Relaxed structures: Pna21 BiInO3(010) on P-4m2 AlInAs2(100) [zincblende (110)]

1 cell of BiInO3(010) on 2 of AlInAs2(100), with [100] along [001]; the film is strained by −0.5% and −1.2% in the plane and +0.9% along its normal. The learned potential PET-MAD placed the film on the substrate, for up to three pairs of terminations. DFT then relaxed up to 6 Å on each side of the interface, with the rest of the substrate held and the rest of the film rigid, and the same atoms of each slab alone.

The interface (12 Al, 24 As, 14 Bi, 26 In and 42 O atoms), relaxed in r2SCAN+rVV10:
118
Lattice="0 5.8982 0 -8.2796 0 0 0 0 57.6" pbc="T T F"
As -6.212 4.077 7.222
As -2.072 4.077 7.222
In -4.142 5.458 7.876
In -0.002 5.458 7.876
Al -6.208 2.947 9.403
Al -2.068 2.947 9.403
As -8.278 1.599 9.467
As -4.139 1.599 9.467
As -6.206 4.267 11.525
As -2.066 4.267 11.525
In -8.275 5.884 11.563
In -4.136 5.884 11.563
As -4.14 1.601 13.609
As 0 1.601 13.609
Al -6.21 2.949 13.609
Al -2.07 2.949 13.609
In -4.14 0 15.679
In 0 0 15.679
As -6.21 4.297 15.679
As -2.07 4.297 15.679
As -4.14 1.601 17.748
As 0 1.601 17.748
Al -6.21 2.949 17.748
Al -2.07 2.949 17.748
In -4.14 0 19.818
In 0 0 19.818
As -6.21 4.297 19.818
As -2.07 4.297 19.818
As -4.14 1.601 21.888
As 0 1.601 21.888
Al -6.21 2.949 21.888
Al -2.07 2.949 21.888
In -4.14 0 23.958
In 0 0 23.958
As -6.21 4.297 23.958
As -2.07 4.297 23.958
As -4.16 1.632 26.003
Al -2.036 2.901 25.977
Al -6.24 2.968 26.048
As -8.256 1.55 26.073
As -2.048 4.331 27.942
In -4.141 5.823 27.963
As -6.21 4.263 28.173
In -8.264 5.885 28.21
Al -2.293 3.041 29.964
As -4.067 1.34 30.121
Al -6.089 2.725 30.138
As -0.134 1.727 30.196
O -2.832 3.965 31.374
O -5.905 3.219 31.845
O -0.085 4.701 31.859
Bi -1.88 5.764 32.311
Bi -6.33 5.513 32.464
In -3.91 2.587 32.641
In -8.117 2.781 32.684
O -1.797 2.257 33.389
O -4.44 0.727 33.561
O -7.385 1.081 33.725
O -7.11 4.175 34.154
O -3.976 3.644 34.489
O -1.72 5.343 34.562
In -3.865 5.642 35.322
Bi -6.061 2.35 35.415
Bi -2.002 3.024 35.416
In -8.044 5.7 35.383
O -5.878 0.128 36.083
O -8.13 1.792 36.273
O -3.24 1.492 36.471
O -3.239 4.486 37.089
O -8.107 4.724 37.294
O -5.883 3.009 37.558
Bi -2.023 0.151 38.215
In -8.012 2.738 38.204
In -3.878 2.753 38.207
Bi -6.154 5.356 38.193
O -1.745 2.481 38.855
O -3.968 0.761 39.117
O -7.367 1.013 39.322
O -7.363 3.963 39.92
O -3.966 3.709 40.131
O -1.743 5.428 40.389
Bi -2.022 3.098 41.032
In -8.011 5.687 41.04
In -3.879 5.701 41.039
Bi -6.153 2.408 41.053
O -5.884 0.061 41.686
O -8.109 1.777 41.948
O -3.242 1.538 42.154
O -3.239 4.486 42.759
O -8.107 4.724 42.963
O -5.883 3.009 43.227
Bi -2.023 0.151 43.885
In -8.012 2.738 43.873
In -3.878 2.753 43.876
Bi -6.154 5.356 43.862
O -1.745 2.481 44.524
O -3.968 0.761 44.786
O -7.367 1.013 44.991
O -7.358 4.033 45.589
O -3.997 3.724 45.795
O -1.724 5.398 46
Bi -6.138 2.462 46.636
Bi -1.937 3.131 46.655
In -3.926 5.692 46.714
In -8.022 5.741 46.771
O -8.163 1.91 47.412
O -5.91 0.185 47.547
O -3.05 1.396 47.808
O -3.277 4.602 48.439
O -5.932 3.201 48.697
O -0.044 4.88 48.705
In -3.939 2.819 49.286
In -8.121 2.883 49.331
Bi -2.215 0.326 49.696
Bi -6.174 5.75 49.733
O -1.872 2.518 49.91
O -4.254 0.982 50.254
O -7.461 1.296 50.406

The strained slab of Pna21 BiInO3(010) alone (14 Bi, 14 In and 42 O atoms), relaxed in r2SCAN+rVV10:
70
Lattice="0 5.8982 0 -8.2796 0 0 0 0 32" pbc="T T F"
O -3.219 4.23 6.614
O -0.025 4.567 6.786
Bi -6.158 5.49 7.025
Bi -1.875 5.658 7.271
O -5.926 3.414 7.432
In -3.888 2.704 7.789
In -8.023 2.789 7.838
O -4.358 0.653 8.246
O -7.356 0.809 8.415
O -1.756 2.299 8.374
O -1.77 5.355 9.433
O -7.616 3.756 9.633
O -3.981 3.597 9.678
In -3.876 5.659 10.234
In -8.015 5.672 10.302
Bi -6.089 2.389 10.448
Bi -1.92 3.038 10.468
O -5.872 0.019 10.985
O -8.133 1.641 11.306
O -3.208 1.446 11.433
O -3.241 4.474 12.066
O -8.109 4.712 12.271
O -5.886 2.997 12.535
Bi -2.025 0.139 13.192
In -8.014 2.726 13.181
In -3.881 2.741 13.183
Bi -6.156 5.345 13.17
O -1.747 2.469 13.832
O -3.97 0.749 14.093
O -7.369 1.001 14.298
O -7.365 3.951 14.896
O -3.968 3.697 15.107
O -1.746 5.416 15.366
Bi -6.155 2.396 16.029
Bi -2.025 3.086 16.009
In -8.014 5.675 16.017
In -3.881 5.689 16.016
O -5.886 0.049 16.663
O -8.111 1.765 16.925
O -3.244 1.526 17.131
O -3.241 4.474 17.735
O -8.109 4.712 17.94
O -5.886 2.997 18.204
Bi -6.156 5.345 18.839
Bi -2.025 0.139 18.861
In -8.014 2.726 18.85
In -3.881 2.741 18.853
O -1.747 2.469 19.501
O -3.97 0.749 19.763
O -7.369 1.001 19.968
O -7.36 4.021 20.566
O -3.999 3.712 20.772
O -1.726 5.386 20.977
Bi -6.14 2.451 21.613
Bi -1.939 3.119 21.631
In -8.024 5.729 21.748
In -3.928 5.68 21.69
O -8.165 1.898 22.389
O -5.912 0.173 22.524
O -3.052 1.385 22.785
O -3.279 4.59 23.416
O -5.934 3.189 23.674
O -0.046 4.868 23.682
In -3.942 2.807 24.262
In -8.124 2.871 24.308
Bi -2.217 0.314 24.672
Bi -6.176 5.739 24.71
O -1.874 2.506 24.886
O -4.256 0.97 25.231
O -7.463 1.284 25.383

The interface (12 Al, 24 As, 14 Bi, 26 In and 42 O atoms), relaxed in r2SCAN+rVV10:
118
Lattice="0 5.8982 0 -8.2796 0 0 0 0 57.6" pbc="T T F"
As -4.144 1.471 7.097
As -0.004 1.471 7.097
Al -6.213 2.555 7.84
Al -2.074 2.555 7.84
In -8.278 0.035 9.329
In -4.138 0.035 9.329
As -6.209 4.321 9.507
As -2.07 4.321 9.507
As -4.14 1.577 11.494
As 0 1.577 11.494
Al -6.21 2.933 11.549
Al -2.07 2.933 11.549
In -4.14 0 13.592
In 0 0 13.592
As -6.21 4.297 13.592
As -2.07 4.297 13.592
As -4.14 1.601 15.662
As 0 1.601 15.662
Al -6.21 2.949 15.662
Al -2.07 2.949 15.662
In -4.14 0 17.732
In 0 0 17.732
As -6.21 4.297 17.732
As -2.07 4.297 17.732
As -4.14 1.601 19.802
As 0 1.601 19.802
Al -6.21 2.949 19.802
Al -2.07 2.949 19.802
In -4.14 0 21.872
In 0 0 21.872
As -6.21 4.297 21.872
As -2.07 4.297 21.872
As -4.14 1.601 23.942
As 0 1.601 23.942
Al -6.21 2.949 23.942
Al -2.07 2.949 23.942
In -4.17 0.044 26.045
As -6.183 4.271 26.032
As -2.102 4.329 25.978
In -8.256 5.852 25.975
As -8.274 1.632 27.974
Al -2.061 2.934 28.003
Al -6.224 2.961 28.146
As -4.143 1.611 28.169
In -0.153 5.875 29.924
In -4.057 5.588 29.955
As -2 4.041 30.136
As -6.321 4.315 30.196
O -1.033 0.924 31.633
O -6.427 1.474 31.947
O -3.951 0.024 32.103
Bi -4.388 2.28 32.533
Bi -8.241 2.592 32.486
In -1.963 5.333 32.792
In -6.109 5.475 32.779
O -8.086 5.03 33.483
O -2.34 3.377 33.571
O -5.416 3.775 33.821
O -5.182 0.997 34.298
O -2.015 0.455 34.668
O -8.047 2.184 34.687
In -1.911 2.485 35.437
In -6.073 2.543 35.495
Bi -4.113 5.117 35.536
Bi -0.025 5.766 35.529
O -3.905 2.869 36.189
O -6.155 4.53 36.391
O -1.258 4.223 36.59
O -1.268 1.333 37.202
O -6.135 1.571 37.407
O -3.912 5.754 37.671
Bi -4.182 2.204 38.306
Bi -0.051 2.896 38.328
In -6.041 5.483 38.317
In -1.907 5.498 38.319
O -8.053 5.226 38.968
O -1.996 3.506 39.229
O -5.395 3.758 39.434
O -5.391 0.81 40.032
O -1.994 0.555 40.243
O -8.051 2.275 40.502
Bi -0.051 5.843 41.145
In -6.04 2.534 41.153
In -1.907 2.548 41.152
Bi -4.182 5.153 41.165
O -3.913 2.806 41.799
O -6.137 4.522 42.061
O -1.27 4.283 42.267
O -1.268 1.333 42.871
O -6.135 1.571 43.076
O -3.912 5.754 43.34
Bi -4.182 2.204 43.975
Bi -0.051 2.896 43.997
In -6.041 5.483 43.986
In -1.907 5.498 43.989
O -8.053 5.226 44.637
O -1.996 3.506 44.899
O -5.395 3.758 45.104
O -5.386 0.88 45.702
O -2.026 0.571 45.908
O -8.032 2.245 46.112
Bi -4.166 5.208 46.749
In -1.954 2.539 46.826
Bi -8.245 5.876 46.767
In -6.051 2.588 46.884
O -6.191 4.655 47.524
O -3.938 2.93 47.66
O -1.079 4.142 47.921
O -1.305 1.449 48.552
O -3.961 0.048 48.809
O -6.352 1.727 48.818
In -6.15 5.628 49.444
In -1.968 5.564 49.398
Bi -4.202 2.598 49.846
Bi -0.243 3.071 49.808
O -8.18 5.263 50.022
O -2.282 3.727 50.367
O -5.49 4.041 50.518
